Relaxed structures from a DFT study of the aqueous cleavage of the Si-N bond of Si(NH2)3-NH2 (a cluster model of silicon nitride) by NH2OH (by its O); 3 further explicit waters

They can include metastable forms and fragments. Learned potentials proposed many of the starting structures.

The reactants' complex (17 H, 5 N, 4 O and 1 Si atoms, singlet), relaxed in B3LYP-D4 in a continuum of water:
27
pbc="F F F"
N -0.297 2.081 1.615
Si 0.572 0.828 0.805
N -0.204 -0.634 1.356
N 2.266 0.538 1.038
N 0.455 1.236 -0.85
O -1.611 -1.67 -0.763
N -2.525 -0.647 -1.166
O 2.818 -1.683 -0.635
O -3.007 1.506 0.639
O 0.655 -2.006 -2.41
H -0.089 3.046 1.358
H -0.403 2.018 2.628
H 0.398 -1.423 1.592
H -0.914 -0.535 2.082
H 2.906 1.268 0.721
H 2.563 0.217 1.96
H -0.15 -1.886 -1.86
H 0.957 0.683 -1.541
H -1.126 -1.289 0.033
H -3.406 -1.133 -1.356
H -2.825 0.75 0.024
H 3.635 -1.499 -1.122
H -2.191 -0.307 -2.074
H -0.437 1.546 -1.228
H 2.679 -0.886 -0.055
H -2.122 1.756 0.992
H 1.404 -1.877 -1.786

The products' complex (17 H, 5 N, 4 O and 1 Si atoms, singlet), relaxed in B3LYP-D4 in a continuum of water:
27
pbc="F F F"
N -0.58 -0.487 1.24
Si -0.928 -0.29 -0.474
N 0.24 0.411 -1.539
N -0.114 -2.064 -0.808
N 2.636 -1.916 0.237
O -1.673 1.304 -0.097
N -2.663 1.756 -1.023
O -2.346 -0.907 -1.146
O 1.765 0.951 1.709
O 0.114 3.131 0.858
H -3.303 2.334 -0.473
H -1.219 -0.012 1.875
H 1.047 -0.087 -1.903
H 0.391 1.415 -1.545
H -0.101 -2.286 -1.807
H 0.875 -2.11 -0.462
H 1.938 0.906 2.661
H 2.955 -2.634 0.891
H 3.368 -1.822 -0.47
H -2.195 2.398 -1.671
H -0.396 -1.421 1.601
H 0.787 2.511 1.208
H -2.937 -0.144 -1.324
H 0.942 0.395 1.57
H 2.608 -1.033 0.755
H -0.575 2.521 0.493
H -0.636 -2.819 -0.355

An intermediate (17 H, 5 N, 4 O and 1 Si atoms, singlet), relaxed in B3LYP-D4 in a continuum of water:
27
pbc="F F F"
N -2.307 -1.017 -0.844
Si -0.779 -0.401 -0.312
N -0.042 -2.322 -0.507
N -0.261 -0.474 1.37
N 0.45 0.042 -1.502
O -1.289 1.295 -0.213
N -2.271 1.591 0.793
O 0.822 2.967 0.448
O 2.192 0.83 1.724
O 3.111 -0.058 -0.76
H -3.136 -0.434 -0.776
H -2.555 -2.001 -0.8
H -0.121 -2.679 -1.464
H 0.95 -2.369 -0.259
H -0.527 -2.997 0.093
H -0.834 0.12 1.971
H 2.137 -0.051 -1.019
H 0.352 0.993 -1.859
H -1.932 2.444 1.249
H 3.361 -0.994 -0.757
H -3.107 1.883 0.277
H 1.386 2.326 0.934
H -0.191 -1.388 1.814
H 1.327 0.334 1.635
H 0.07 2.408 0.143
H 2.689 0.526 0.932
H 0.502 -0.577 -2.311

An intermediate (17 H, 5 N, 4 O and 1 Si atoms, singlet), relaxed in B3LYP-D4 in a continuum of water:
27
pbc="F F F"
N 0.217 1.048 -1.355
Si 0.194 0.677 0.373
N -0.446 -0.897 0.833
N 0.441 1.917 1.553
N -1.789 1.298 0.323
O 1.888 0.213 0.512
N 2.358 -0.842 -0.331
O -0.977 -0.815 3.572
O 0.853 -2.676 -1.889
O -1.185 -0.91 -2.713
H 1.148 1.106 -1.767
H -0.297 1.879 -1.648
H 0.209 -1.669 0.718
H -1.339 -1.188 0.437
H -0.315 2.367 2.059
H 1.305 1.933 2.088
H -1.884 2.298 0.123
H -2.263 1.134 1.216
H -2.334 0.806 -0.391
H 3.005 -0.404 -0.996
H 2.953 -1.418 0.272
H -0.569 0.005 3.888
H -0.772 -0.832 2.592
H 1.328 -2.019 -1.315
H 0.102 -2.157 -2.25
H -0.673 -0.177 -2.25
H -1.159 -0.68 -3.653
